Relaxed structures from a DFT study of a single Ir adatom on one layer of pseudomorphic Rh on Ir(111)

They can include metastable forms and reference structures, such as a clean host or a free molecule. Learned potentials proposed many of the starting structures, and made any amorphous part.

A clean slab (Ir48Rh16), relaxed in r2SCAN+rVV10 with the first 32 atoms held:
64
Lattice="10.8442 0 0 5.4221 9.3913 0 0 0 22.1" pbc="T T F"
Ir 1.355 0.783 2
Ir 4.067 0.783 2
Ir 6.778 0.783 2
Ir 9.489 0.783 2
Ir 2.711 3.13 2
Ir 5.422 3.13 2
Ir 8.133 3.13 2
Ir 10.844 3.13 2
Ir 4.067 5.478 2
Ir 6.778 5.478 2
Ir 9.489 5.478 2
Ir 12.2 5.478 2
Ir 5.422 7.826 2
Ir 8.133 7.826 2
Ir 10.844 7.826 2
Ir 13.555 7.826 2
Ir 2.711 1.565 4.214
Ir 5.422 1.565 4.214
Ir 8.133 1.565 4.214
Ir 10.844 1.565 4.214
Ir 4.067 3.913 4.214
Ir 6.778 3.913 4.214
Ir 9.489 3.913 4.214
Ir 12.2 3.913 4.214
Ir 5.422 6.261 4.214
Ir 8.133 6.261 4.214
Ir 10.844 6.261 4.214
Ir 13.555 6.261 4.214
Ir 6.778 8.609 4.214
Ir 9.489 8.609 4.214
Ir 12.2 8.609 4.214
Ir 14.911 8.609 4.214
Ir 0 0 6.383
Ir 2.711 0 6.383
Ir 5.422 0 6.383
Ir 8.133 0 6.383
Ir 1.355 2.348 6.383
Ir 4.067 2.348 6.383
Ir 6.778 2.348 6.383
Ir 9.489 2.348 6.383
Ir 2.711 4.696 6.383
Ir 5.422 4.696 6.383
Ir 8.133 4.696 6.383
Ir 10.844 4.696 6.383
Ir 4.067 7.043 6.383
Ir 6.778 7.043 6.383
Ir 9.489 7.043 6.383
Ir 12.2 7.043 6.383
Rh 1.355 0.783 8.539
Rh 4.067 0.783 8.539
Rh 6.778 0.783 8.539
Rh 9.489 0.783 8.539
Rh 2.711 3.13 8.539
Rh 5.422 3.13 8.539
Rh 8.133 3.13 8.539
Rh 10.844 3.13 8.539
Rh 4.067 5.478 8.539
Rh 6.778 5.478 8.539
Rh 9.489 5.478 8.539
Rh 12.2 5.478 8.539
Rh 5.422 7.826 8.539
Rh 8.133 7.826 8.539
Rh 10.844 7.826 8.539
Rh 13.555 7.826 8.539

A clean slab (Ir48Rh16), relaxed in PBEsol with the first 32 atoms held:
64
Lattice="10.834 0 0 5.417 9.3825 0 0 0 22.0792" pbc="T T F"
Ir 1.354 0.782 1.998
Ir 4.063 0.782 1.998
Ir 6.771 0.782 1.998
Ir 9.48 0.782 1.998
Ir 2.708 3.127 1.998
Ir 5.417 3.127 1.998
Ir 8.126 3.127 1.998
Ir 10.834 3.127 1.998
Ir 4.063 5.473 1.998
Ir 6.771 5.473 1.998
Ir 9.48 5.473 1.998
Ir 12.188 5.473 1.998
Ir 5.417 7.819 1.998
Ir 8.126 7.819 1.998
Ir 10.834 7.819 1.998
Ir 13.543 7.819 1.998
Ir 2.708 1.564 4.21
Ir 5.417 1.564 4.21
Ir 8.126 1.564 4.21
Ir 10.834 1.564 4.21
Ir 4.063 3.909 4.21
Ir 6.771 3.909 4.21
Ir 9.48 3.909 4.21
Ir 12.188 3.909 4.21
Ir 5.417 6.255 4.21
Ir 8.126 6.255 4.21
Ir 10.834 6.255 4.21
Ir 13.543 6.255 4.21
Ir 6.771 8.601 4.21
Ir 9.48 8.601 4.21
Ir 12.188 8.601 4.21
Ir 14.897 8.601 4.21
Ir 0 0 6.379
Ir 2.708 0 6.379
Ir 5.417 0 6.379
Ir 8.125 0 6.379
Ir 1.354 2.346 6.379
Ir 4.063 2.346 6.379
Ir 6.771 2.346 6.379
Ir 9.48 2.346 6.379
Ir 2.709 4.691 6.379
Ir 5.417 4.691 6.379
Ir 8.126 4.691 6.379
Ir 10.834 4.691 6.379
Ir 4.063 7.037 6.379
Ir 6.771 7.037 6.379
Ir 9.48 7.037 6.379
Ir 12.188 7.037 6.379
Rh 1.354 0.782 8.526
Rh 4.063 0.782 8.526
Rh 6.771 0.782 8.526
Rh 9.48 0.782 8.526
Rh 2.708 3.127 8.526
Rh 5.417 3.127 8.526
Rh 8.126 3.127 8.526
Rh 10.834 3.127 8.526
Rh 4.063 5.473 8.526
Rh 6.771 5.473 8.526
Rh 9.48 5.473 8.526
Rh 12.188 5.473 8.526
Rh 5.417 7.819 8.526
Rh 8.126 7.819 8.526
Rh 10.834 7.819 8.526
Rh 13.543 7.819 8.526

A clean slab (Ir48Rh16), relaxed in RPBE with the first 32 atoms held:
64
Lattice="10.9924 0 0 5.4962 9.5197 0 0 0 22.4021" pbc="T T F"
Ir 1.374 0.793 2.027
Ir 4.122 0.793 2.027
Ir 6.87 0.793 2.027
Ir 9.618 0.793 2.027
Ir 2.748 3.173 2.027
Ir 5.496 3.173 2.027
Ir 8.244 3.173 2.027
Ir 10.992 3.173 2.027
Ir 4.122 5.553 2.027
Ir 6.87 5.553 2.027
Ir 9.618 5.553 2.027
Ir 12.366 5.553 2.027
Ir 5.496 7.933 2.027
Ir 8.244 7.933 2.027
Ir 10.992 7.933 2.027
Ir 13.741 7.933 2.027
Ir 2.748 1.587 4.271
Ir 5.496 1.587 4.271
Ir 8.244 1.587 4.271
Ir 10.992 1.587 4.271
Ir 4.122 3.967 4.271
Ir 6.87 3.967 4.271
Ir 9.618 3.967 4.271
Ir 12.367 3.967 4.271
Ir 5.496 6.346 4.271
Ir 8.244 6.346 4.271
Ir 10.992 6.346 4.271
Ir 13.741 6.346 4.271
Ir 6.87 8.726 4.271
Ir 9.618 8.726 4.271
Ir 12.366 8.726 4.271
Ir 15.115 8.726 4.271
Ir 0 0 6.467
Ir 2.748 0 6.467
Ir 5.496 0 6.467
Ir 8.244 0 6.467
Ir 1.374 2.38 6.467
Ir 4.122 2.38 6.467
Ir 6.87 2.38 6.467
Ir 9.618 2.38 6.467
Ir 2.748 4.76 6.467
Ir 5.496 4.76 6.467
Ir 8.244 4.76 6.467
Ir 10.992 4.76 6.467
Ir 4.122 7.14 6.467
Ir 6.87 7.14 6.467
Ir 9.618 7.14 6.467
Ir 12.367 7.14 6.467
Rh 1.374 0.793 8.657
Rh 4.122 0.793 8.657
Rh 6.87 0.793 8.657
Rh 9.618 0.793 8.657
Rh 2.748 3.173 8.657
Rh 5.496 3.173 8.657
Rh 8.244 3.173 8.657
Rh 10.992 3.173 8.657
Rh 4.122 5.553 8.657
Rh 6.87 5.553 8.657
Rh 9.618 5.553 8.657
Rh 12.366 5.553 8.657
Rh 5.496 7.933 8.657
Rh 8.244 7.933 8.657
Rh 10.992 7.933 8.657
Rh 13.741 7.933 8.657
